Relaxed structures: Fm-3m Xe(100) on R-3m CuGaO2(01-12)

2 cells of Xe(100) on 2 of CuGaO2(01-12), with [010] along [2-1-10]; the film is strained by −2.4% and −3.3% in the plane and +3.8% along its normal. The learned potential PET-MAD placed the film on the substrate, for up to three pairs of terminations. DFT then relaxed up to 6 Å on each side of the interface, with the rest of the substrate held and the rest of the film rigid, and the same atoms of each slab alone.

The interface (Cu18Ga18O36Xe12), relaxed in r2SCAN+rVV10:
84
Lattice="5.92 0 0 0 5.9763 0 0 0 53.76" pbc="T T F"
O 2.959 1.851 7.019
O 5.919 1.851 7.019
Cu 0.001 0.082 7.589
Cu 2.961 0.082 7.589
Ga 1.479 2.864 7.606
Ga 4.439 2.864 7.606
O 0.001 4.229 7.973
O 2.961 4.229 7.973
O 1.481 2.615 9.523
O 4.441 2.615 9.523
Cu 1.483 0.838 10.024
Cu 4.442 0.838 10.024
Ga 0 3.848 9.958
Ga 2.96 3.848 9.958
O 1.481 5.037 10.497
O 4.441 5.037 10.497
O 0 3.352 11.896
O 2.96 3.352 11.896
Cu 0 1.578 12.425
Cu 2.96 1.578 12.425
Ga 1.48 4.566 12.425
Ga 4.44 4.566 12.425
O 0 5.78 12.955
O 2.96 5.78 12.955
O 1.48 4.085 14.352
O 4.44 4.085 14.352
Cu 1.48 2.311 14.882
Cu 4.44 2.311 14.882
Ga 0 5.299 14.882
Ga 2.96 5.299 14.882
O 1.48 0.537 15.411
O 4.44 0.537 15.411
O 0 4.818 16.809
O 2.96 4.818 16.809
Ga 1.48 0.056 17.338
Ga 4.44 0.056 17.338
Cu 0 3.044 17.338
Cu 2.96 3.044 17.338
O 0 1.27 17.867
O 2.96 1.27 17.867
O 1.48 5.551 19.265
O 4.44 5.551 19.265
Ga 0 0.789 19.794
Ga 2.96 0.789 19.794
Cu 1.48 3.777 19.794
Cu 4.44 3.777 19.794
O 1.48 2.003 20.324
O 4.44 2.003 20.324
O 0 0.308 21.721
O 2.96 0.308 21.721
Ga 1.48 1.522 22.251
Ga 4.44 1.522 22.251
Cu 0 4.51 22.251
Cu 2.96 4.51 22.251
O 0 2.73 22.775
O 2.96 2.73 22.775
O 1.48 1.049 24.184
O 4.44 1.051 24.184
Ga 0 2.243 24.712
Ga 2.959 2.244 24.712
Cu 1.48 5.247 24.657
Cu 4.44 5.25 24.654
O 1.48 3.473 25.162
O 4.44 3.475 25.157
O 2.962 1.848 26.7
O 5.917 1.848 26.7
Cu 2.965 0.023 27.089
Cu 5.914 0.023 27.089
Ga 1.479 3.204 27.079
Ga 4.439 3.212 27.068
O 0 4.232 27.645
O 2.958 4.232 27.645
Xe 1.475 1.803 30.277
Xe 4.436 4.83 30.797
Xe 4.441 1.82 33.804
Xe 1.48 4.803 33.82
Xe 1.485 1.817 36.995
Xe 4.446 4.806 36.995
Xe 4.446 1.817 40.171
Xe 1.485 4.806 40.171
Xe 1.484 1.802 43.4
Xe 4.444 4.791 43.4
Xe 4.437 1.812 46.673
Xe 1.477 4.8 46.673

The strained slab of Fm-3m Xe(100) alone (Xe12), relaxed in r2SCAN+rVV10:
12
Lattice="5.92 0 0 0 5.9763 0 0 0 30.24" pbc="T T F"
Xe 1.483 1.801 7.046
Xe 4.445 4.793 7.04
Xe 4.444 1.819 10.29
Xe 1.483 4.81 10.292
Xe 1.489 1.817 13.523
Xe 4.449 4.806 13.523
Xe 4.449 1.817 16.699
Xe 1.489 4.806 16.699
Xe 1.488 1.803 19.928
Xe 4.448 4.791 19.928
Xe 4.441 1.812 23.201
Xe 1.481 4.8 23.201
